Relaxed structures: F-43m InP(110) on Ima2 Sr2In2O5(100)

3 cells of InP(110) on 2 of Sr2In2O5(100), with [001] along [001]; the film is strained by −1.1% and −2.9% in the plane and +1.5% along its normal. The learned potential PET-MAD placed the film on the substrate, for up to three pairs of terminations. DFT then relaxed up to 6 Å on each side of the interface, with the rest of the substrate held and the rest of the film rigid, and the same atoms of each slab alone.

The interface (57 In, 60 O, 33 P and 24 Sr atoms), relaxed in r2SCAN+rVV10:
174
Lattice="5.8194 0 0 0 12.1175 0 0 0 60.48" pbc="T T F"
O 2.901 3.75 6.885
O 2.901 9.808 6.885
In 2.843 5.621 7.22
In 2.843 11.68 7.22
O 2.644 0.558 8.904
O 2.644 6.617 8.904
O 5.486 2.569 9.096
O 5.486 8.628 9.096
Sr 3.045 2.961 9.279
Sr 3.045 9.02 9.279
Sr 0.003 0.275 9.576
Sr 0.003 6.334 9.576
O 1.442 4.578 10.906
O 4.338 4.659 10.918
O 1.442 10.637 10.906
O 4.338 10.718 10.918
In 5.775 3.071 11.107
In 5.775 9.13 11.107
In 2.863 0.038 11.251
In 2.863 6.096 11.251
O 1.397 1.531 11.455
O 4.327 1.492 11.536
O 1.397 7.59 11.455
O 4.327 7.551 11.536
Sr 2.935 3.174 12.872
Sr 0.026 5.915 12.872
Sr 2.935 9.232 12.872
Sr 0.026 11.973 12.872
O 5.522 3.508 13.366
O 2.612 5.58 13.366
O 5.522 9.567 13.366
O 2.612 11.639 13.366
In 3.099 0.377 15.137
O 5.189 0.711 15.137
O 2.279 2.318 15.137
In 0.189 2.652 15.137
In 3.099 6.436 15.137
O 5.189 6.77 15.137
O 2.279 8.377 15.137
In 0.189 8.711 15.137
O 5.522 3.508 16.909
O 2.612 5.58 16.909
O 5.522 9.567 16.909
O 2.612 11.639 16.909
Sr 2.935 3.174 17.402
Sr 0.026 5.915 17.402
Sr 2.935 9.232 17.402
Sr 0.026 11.973 17.402
O 4.338 1.479 18.833
O 1.429 1.55 18.833
O 4.338 7.538 18.833
O 1.429 7.609 18.833
In 2.86 0 19.1
In 5.77 3.029 19.1
In 2.86 6.059 19.1
In 5.77 9.088 19.1
O 1.429 4.509 19.367
O 4.338 4.579 19.367
O 1.429 10.568 19.367
O 4.338 10.638 19.367
Sr 0.026 0.144 20.798
Sr 2.935 2.885 20.798
Sr 0.026 6.203 20.798
Sr 2.935 8.944 20.798
O 2.612 0.479 21.292
O 5.522 2.551 21.292
O 2.612 6.537 21.292
O 5.522 8.61 21.292
In 0.189 3.407 23.064
O 2.279 3.741 23.064
O 5.189 5.347 23.064
In 3.099 5.682 23.064
In 0.189 9.465 23.064
O 2.279 9.8 23.064
O 5.189 11.406 23.064
In 3.099 11.74 23.064
O 2.612 0.479 24.835
O 5.522 2.551 24.835
O 2.612 6.537 24.835
O 5.522 8.61 24.835
Sr 5.815 0.183 25.346
Sr 2.911 2.872 25.348
Sr 0.071 6.161 25.314
Sr 2.97 8.913 25.3
O 1.488 10.478 26.446
O 1.436 4.539 26.724
O 4.41 4.666 26.809
In 0 9.111 26.885
In 5.741 3.053 27.028
In 2.897 6.095 27.044
In 2.758 12.077 27.027
O 4.432 10.69 27.145
O 1.318 1.511 27.161
O 4.188 1.56 27.235
O 1.42 7.635 27.37
O 4.365 7.654 27.43
Sr 2.745 3.086 28.787
Sr 0.11 5.819 28.754
Sr 5.588 0.261 28.882
Sr 2.969 9.251 28.895
O 2.094 11.574 29.035
O 2.672 5.557 29.104
O 0.205 3.333 29.261
O 4.018 1.728 30.433
O 4.387 10.717 30.543
In 2.897 0.034 30.851
O 1.881 8.12 30.9
In 2.96 6.136 31.027
In 5.622 2.735 31.301
P 1.043 8.468 32.248
P 1.028 0.643 32.332
P 1.175 4.698 32.25
In 5.508 10.606 32.291
In 5.261 6.525 32.508
P 4.18 2.612 34.082
P 3.964 10.669 34.321
In 2.563 0.713 34.408
In 2.492 4.447 34.439
In 2.486 8.624 34.39
P 3.904 6.565 34.596
In 5.306 2.573 36.38
P 1.082 0.592 36.474
P 1.059 4.543 36.516
P 1.064 8.675 36.483
In 5.378 10.693 36.454
In 5.461 6.609 36.553
In 2.487 0.562 38.592
P 3.988 2.582 38.592
In 2.487 4.601 38.592
P 3.988 6.622 38.592
In 2.487 8.64 38.592
P 3.988 10.661 38.592
P 1.079 0.563 40.704
In 5.397 2.582 40.704
P 1.079 4.602 40.704
In 5.397 6.621 40.704
P 1.079 8.641 40.704
In 5.397 10.66 40.704
In 2.487 0.562 42.816
P 3.988 2.582 42.816
In 2.487 4.601 42.816
P 3.988 6.622 42.816
In 2.487 8.64 42.816
P 3.988 10.661 42.816
P 1.079 0.563 44.928
In 5.397 2.582 44.928
P 1.079 4.602 44.928
In 5.397 6.621 44.928
P 1.079 8.641 44.928
In 5.397 10.66 44.928
In 2.487 0.562 47.039
P 3.988 2.582 47.039
In 2.487 4.601 47.039
P 3.988 6.622 47.039
In 2.487 8.64 47.039
P 3.988 10.661 47.039
In 5.421 2.585 49.113
In 5.421 6.624 49.113
In 5.421 10.663 49.113
P 1.111 0.565 49.175
P 1.111 4.604 49.175
P 1.111 8.643 49.175
P 3.996 2.584 51.228
P 3.996 6.623 51.228
P 3.996 10.662 51.228
In 2.495 0.564 51.345
In 2.495 4.603 51.345
In 2.495 8.643 51.345
In 0 2.587 52.931
In 0 6.626 52.931
In 0 10.665 52.931
P 1.273 0.567 53.61
P 1.273 4.606 53.61
P 1.273 8.645 53.61

The strained slab of F-43m InP(110) alone (33 In and 33 P atoms), relaxed in r2SCAN+rVV10:
66
Lattice="5.8194 0 0 0 12.1175 0 0 0 35.84" pbc="T T F"
P 1.28 0.567 7.113
P 1.28 4.606 7.112
P 1.28 8.645 7.112
In 0 2.586 7.796
In 0 6.625 7.796
In 0 10.665 7.796
In 2.483 0.565 9.376
In 2.483 4.604 9.376
In 2.483 8.644 9.376
P 3.99 2.585 9.507
P 3.99 6.624 9.507
P 3.99 10.663 9.507
P 1.112 0.563 11.555
In 5.421 2.583 11.615
P 1.112 4.602 11.555
In 5.42 6.622 11.615
P 1.112 8.641 11.555
In 5.42 10.661 11.615
In 2.487 0.559 13.694
P 3.989 2.579 13.694
In 2.487 4.598 13.694
P 3.989 6.618 13.694
In 2.487 8.637 13.694
P 3.989 10.658 13.694
P 1.079 0.559 15.806
In 5.397 2.578 15.806
P 1.079 4.599 15.806
In 5.397 6.617 15.806
P 1.079 8.638 15.806
In 5.397 10.656 15.806
In 2.487 0.559 17.918
P 3.989 2.579 17.918
In 2.487 4.598 17.918
P 3.989 6.618 17.918
In 2.487 8.637 17.918
P 3.989 10.658 17.918
P 1.079 0.559 20.03
In 5.397 2.578 20.03
P 1.079 4.599 20.03
In 5.397 6.617 20.03
P 1.079 8.638 20.03
In 5.397 10.656 20.03
In 2.487 0.559 22.142
P 3.989 2.579 22.142
In 2.487 4.598 22.142
P 3.989 6.618 22.142
In 2.487 8.637 22.142
P 3.989 10.658 22.142
In 5.421 2.581 24.215
In 5.421 6.621 24.215
In 5.421 10.66 24.215
P 1.111 0.561 24.277
P 1.111 4.601 24.277
P 1.111 8.64 24.277
P 3.996 2.581 26.33
P 3.996 6.62 26.33
P 3.996 10.659 26.33
In 2.496 0.561 26.447
In 2.496 4.6 26.447
In 2.496 8.639 26.447
In 0 2.584 28.034
In 0 6.623 28.034
In 0 10.662 28.034
P 1.273 0.563 28.713
P 1.273 4.602 28.713
P 1.273 8.642 28.713
